Relaxed structures: Al0.9375Ga0.0625Sb/InAs0.875Sb0.125 on InAs0.875Sb0.125(001)

Each layer is strained to the substrate's lattice, and an alloy is one quasirandom cell.

Bulk Al0.9375Ga0.0625Sb, strained in its (001) plane (Al0.9375Ga0.0625Sb), relaxed in r2SCAN+rVV10:
{"group": "P-4m2", "cell": {"a": 8.685, "c": 12.366}, "sites": [["Al", "1a", 0, 0, 0], ["Al", "1b", 0.5, 0.5, 0], ["Al", "1d", 0, 0, 0.5], ["Al", "2g", 0, 0.5, 0.4998], ["Al", "2g", 0, 0.5, 0], ["Al", "8l", 0.2502, 0.2503, 0.2503], ["Ga", "1c", 0.5, 0.5, 0.5], ["Sb", "4j", 0, 0.25, 0.375], ["Sb", "4j", 0, 0.2502, 0.8747], ["Sb", "4k", 0.25, 0.5, 0.125], ["Sb", "4k", 0.2508, 0.5, 0.6244]]}

A superlattice of the two layers (23 Al, 21 As, 1 Ga, 24 In and 27 Sb atoms), relaxed in r2SCAN:
96
Lattice="8.6847 0 0 0 8.6847 0 0 0 36.9669" pbc="T T T"
Al 4.317 0 0.787
Al 4.339 4.344 0.756
Al 0.003 4.352 0.773
Al 0.024 8.675 0.805
Sb 2.175 4.345 2.313
Sb 6.509 4.346 2.302
Sb 6.508 8.681 2.307
Sb 2.176 8.682 2.355
Al 6.512 2.172 3.849
Al 2.172 2.18 3.87
Al 2.175 6.505 3.872
Al 6.51 6.513 3.854
Sb 4.349 2.174 5.41
Sb 8.677 2.174 5.407
Sb 4.347 6.51 5.412
Sb 8.68 6.51 5.405
Al 4.347 4.344 6.958
Al 8.68 4.344 6.954
Al 4.345 8.683 6.954
Al 8.681 8.682 6.951
Sb 2.17 0 8.495
Sb 2.17 4.341 8.495
Sb 6.514 4.347 8.503
Sb 6.514 8.678 8.504
Al 2.171 2.171 10.043
Al 6.514 2.173 10.043
Al 2.171 6.512 10.039
Ga 6.514 6.51 10.039
Sb 4.345 2.175 11.585
Sb 8.682 2.174 11.588
Sb 4.352 6.509 11.578
Sb 8.676 6.509 11.578
Al 4.346 4.344 13.135
Al 8.681 4.345 13.136
Al 4.355 8.683 13.118
Al 8.672 8.681 13.119
Sb 2.172 8.679 14.635
Sb 2.172 4.346 14.682
Sb 6.514 4.344 14.692
Sb 6.513 8.682 14.685
Al 2.171 2.145 16.198
Al 6.515 2.169 16.238
Al 2.18 6.538 16.209
Al 6.506 6.514 16.245
Sb 0.019 2.145 17.747
Sb 4.324 2.142 17.743
Sb 0.018 6.542 17.742
Sb 4.325 6.538 17.758
In 0.099 4.347 19.445
In 4.341 0 19.547
In 4.237 4.338 19.453
In 0.005 8.683 19.542
Sb 6.511 4.348 21.043
As 2.168 4.346 21.069
As 2.173 8.682 21.066
As 6.514 8.683 21.066
In 2.179 2.167 22.585
In 2.173 6.519 22.599
In 6.505 2.092 22.658
In 6.51 6.598 22.673
As 0.017 2.158 24.107
As 4.325 2.158 24.147
As 0.017 6.528 24.147
As 4.325 6.528 24.155
In 0.012 0.022 25.642
In 0.001 4.322 25.623
In 4.331 0.003 25.678
In 4.343 4.341 25.657
As 2.154 0.022 27.159
As 6.531 0.021 27.162
As 2.154 4.321 27.159
As 6.532 4.321 27.16
In 2.087 6.526 28.619
In 6.605 6.512 28.641
In 2.166 2.158 28.703
In 6.518 2.172 28.723
As 4.328 2.145 30.233
As 0.014 2.155 30.235
As 0.018 6.535 30.236
Sb 4.332 6.528 30.243
In 0.083 4.342 31.715
In 0.005 0.008 31.798
In 4.244 4.241 31.805
In 4.343 0.088 31.888
As 2.15 0.02 33.364
As 6.539 0.024 33.367
As 2.139 4.324 33.37
Sb 6.531 4.328 33.367
In 2.144 2.166 34.906
In 2.169 6.52 34.869
In 6.538 2.087 34.995
In 6.513 6.606 34.953
As 4.319 6.532 36.448
As 0.023 2.154 36.504
As 4.319 2.155 36.454
As 0.021 6.532 36.453
